Relaxed surfaces of ScLaCo2C2 (P-4m2)

Miller indices refer to the conventional cell with roughly a = 3.6 Å, c = 6.8 Å. A slab's termination, or an adsorbate's site, needn't be the most stable one. Unless it was free, the lattice is the bulk crystal's, which may come from another functional.

A (001) slab (8 C, 8 Co, 4 La and 4 Sc atoms), relaxed in PBEsol:
24
Lattice="5.037 0 0 0 5.037 0 0 0 29.3237" pbc="T T F"
La 1.153 1.275 8.317
C 3.661 1.265 9.71
C 1.142 3.783 9.708
Co 4.842 2.602 9.92
Co 2.479 4.964 9.92
Sc 4.951 0.034 11.231
Sc 2.372 2.498 11.234
Co 2.407 0.012 12.572
Co 4.916 2.519 12.572
C 1.143 1.265 12.75
C 3.662 3.784 12.683
La 2.403 2.543 14.654
La 4.921 5.023 14.654
C 3.661 1.264 16.558
C 1.143 3.782 16.625
Co 2.398 0.01 16.736
Co 4.926 2.517 16.736
Sc 4.89 0.031 18.074
Sc 2.433 2.495 18.077
Co 4.998 2.602 19.388
Co 2.323 4.964 19.388
C 1.142 1.264 19.598
C 3.661 3.783 19.599
La 3.671 1.253 20.991

A (001) slab (4 C, 4 Co, 2 La and 2 Sc atoms), relaxed in PBEsol with the first 4 atoms held:
12
Lattice="3.5617 0 0 0 3.5617 0 0 0 27.3838" pbc="T T F"
Sc 0 0 11.241
Co 1.781 1.781 12.591
C 0 1.781 12.722
La 0 0 14.662
La 0 0 7.974
C 1.781 0 9.712
Co 1.781 1.781 9.747
C 1.781 0 16.575
Co 1.781 1.781 16.751
Sc 0 0 18.103
Co 1.781 1.781 19.283
C 0 1.781 19.454

A (102) slab (20 C, 20 Co, 10 La and 10 Sc atoms), relaxed in PBEsol with the first 22 atoms held:
60
Lattice="7.1234 0 0 0 9.8769 0 0 0 27.9761" pbc="T T F"
Sc 0 4.739 11.686
Sc 3.562 4.739 11.686
La 0 9.678 11.686
La 3.562 9.678 11.686
C 0 2.429 11.852
C 3.562 2.429 11.852
Co 1.781 2.52 11.946
Co 5.343 2.52 11.946
C 1.781 5.765 12.754
C 5.343 5.765 12.754
Co 1.781 4.39 13.894
Co 5.343 4.39 13.894
Sc 0 2.171 14.154
Sc 3.562 2.171 14.154
La 0 7.109 14.154
La 3.562 7.109 14.154
C 0 9.737 14.319
C 3.562 9.737 14.319
Co 1.781 9.828 14.413
Co 5.343 9.828 14.413
C 1.781 3.197 15.222
C 5.343 3.197 15.222
La 6.995 2.429 9.244
La 3.612 2.546 9.167
Co 4.599 9.5 9.184
Sc 7.088 7.146 9.312
Sc 3.513 7.169 9.305
C 7.097 4.926 9.36
C 3.546 4.977 9.381
Co 2.15 9.796 9.436
Co 1.757 4.979 9.526
Co 5.325 5.085 9.575
C 1.732 8.239 10.165
C 5.336 8.314 10.226
C 1.747 1.344 10.388
Co 1.736 6.924 11.394
Co 5.363 6.938 11.381
Co 1.782 1.9 16.428
Co 5.345 1.924 16.508
La 0.008 4.592 16.563
La 3.554 4.593 16.563
Sc 3.619 9.565 16.617
Sc 7.068 9.565 16.615
C 0.01 7.213 16.757
C 3.56 7.213 16.755
Co 1.784 7.384 16.8
Co 5.346 7.14 17.098
C 5.346 0.682 17.842
C 1.785 0.886 17.903
Co 1.776 9.097 18.4
Co 5.347 9.023 18.749
Co 5.344 5.28 19.032
Sc 0.304 7.041 19.045
Sc 3.263 7.046 19.043
C 5.345 7.156 19.027
La 3.596 2.108 19.097
La 7.096 2.105 19.1
Co 1.782 4.648 19.109
C 3.579 4.777 19.177
C 7.108 4.774 19.178

A (101) slab (20 C, 20 Co, 10 La and 10 Sc atoms), relaxed in PBEsol with the first 24 atoms held:
60
Lattice="7.1234 0 0 0 7.7134 0 0 0 30.4802" pbc="T T F"
La 0 1.39 12.559
La 3.562 1.39 12.559
Co 1.781 6.444 13.182
Co 5.343 6.444 13.182
Sc 0 4.424 14.139
Sc 3.562 4.424 14.139
C 1.781 5.738 14.822
C 5.343 5.738 14.822
C 0 2.288 15.034
C 3.562 2.288 15.034
Co 1.781 2.404 15.095
Co 5.343 2.404 15.095
La 0 7.459 15.718
La 3.562 7.459 15.718
Co 1.781 4.8 16.342
Co 5.343 4.8 16.342
Sc 0 2.78 17.298
Sc 3.562 2.78 17.298
C 1.781 4.093 17.982
C 5.343 4.093 17.982
C 0 0.644 18.194
C 3.562 0.644 18.194
Co 1.781 0.759 18.254
Co 5.343 0.759 18.254
Sc 0 0.06 8.096
Sc 3.562 0.06 8.096
C 1.781 1.378 8.563
C 5.343 1.378 8.563
C 0 5.666 8.729
C 3.562 5.666 8.729
Co 1.781 5.82 8.894
Co 5.342 5.82 8.894
La 0 3.168 9.28
La 3.562 3.168 9.282
Co 1.781 0.451 10.099
Co 5.342 0.451 10.099
Sc 0 6.083 11.018
Sc 3.562 6.084 11.019
C 1.781 7.407 11.703
C 5.342 7.407 11.703
C 0 3.921 11.835
C 3.562 3.921 11.835
Co 1.781 4.039 11.88
Co 5.343 4.039 11.88
La 0 5.825 18.861
La 3.562 5.861 18.857
Co 1.7 3.284 19.611
Co 5.423 3.284 19.611
Sc 3.562 1.415 20.2
Sc 0 1.114 20.479
C 1.776 2.5 21.268
C 5.348 2.5 21.268
C 0 6.617 21.382
Co 1.76 6.819 21.421
Co 5.363 6.819 21.421
La 3.562 4.406 21.915
C 3.562 7.394 21.953
La 0 4.119 22.103
Co 2.372 1.179 22.292
Co 4.751 1.179 22.292

A (100) slab (16 C, 16 Co, 8 La and 8 Sc atoms), relaxed in PBEsol with the first 18 atoms held:
48
Lattice="7.1234 0 0 3.5617 6.8419 0 0 0 29.8868" pbc="T T F"
Co 1.781 1.35 13.163
Co 5.343 1.35 13.163
C 3.562 1.481 13.163
C 7.123 1.481 13.163
Co 5.343 5.491 13.163
Co 8.904 5.491 13.163
Sc 0 0 14.943
Sc 3.562 0 14.943
La 3.562 3.421 14.943
La 7.123 3.421 14.943
C 5.343 5.361 14.943
C 8.904 5.361 14.943
Co 1.781 1.35 16.724
Co 5.343 1.35 16.724
C 3.562 1.481 16.724
C 7.123 1.481 16.724
Co 5.343 5.491 16.724
Co 8.904 5.491 16.724
La 4.021 2.856 7.921
Sc 0.08 0.061 8.021
C 3.547 5.009 9.134
Co 1.778 1.159 9.53
Co 5.363 1.206 9.532
C 3.551 1.175 9.574
C 7.137 1.474 9.598
Co 5.179 5.443 9.667
Co 9.064 5.493 9.665
La 7.135 3.358 11.254
La 3.541 3.371 11.391
C 5.405 5.288 11.405
C 8.839 5.321 11.4
Sc 3.573 6.807 11.437
Sc 7.115 6.797 11.473
Sc 3.554 6.797 18.414
La 7.102 3.371 18.495
C 5.277 5.321 18.487
C 8.967 5.288 18.482
Sc 7.135 6.807 18.45
La 3.573 3.358 18.633
Co 8.74 5.443 20.22
Co 5.502 5.493 20.221
C 7.113 1.175 20.312
C 3.575 1.474 20.288
Co 1.802 1.206 20.354
Co 5.34 1.159 20.357
C 7.109 5.009 20.753
Sc 3.641 0.061 21.866
La 7.583 2.856 21.966
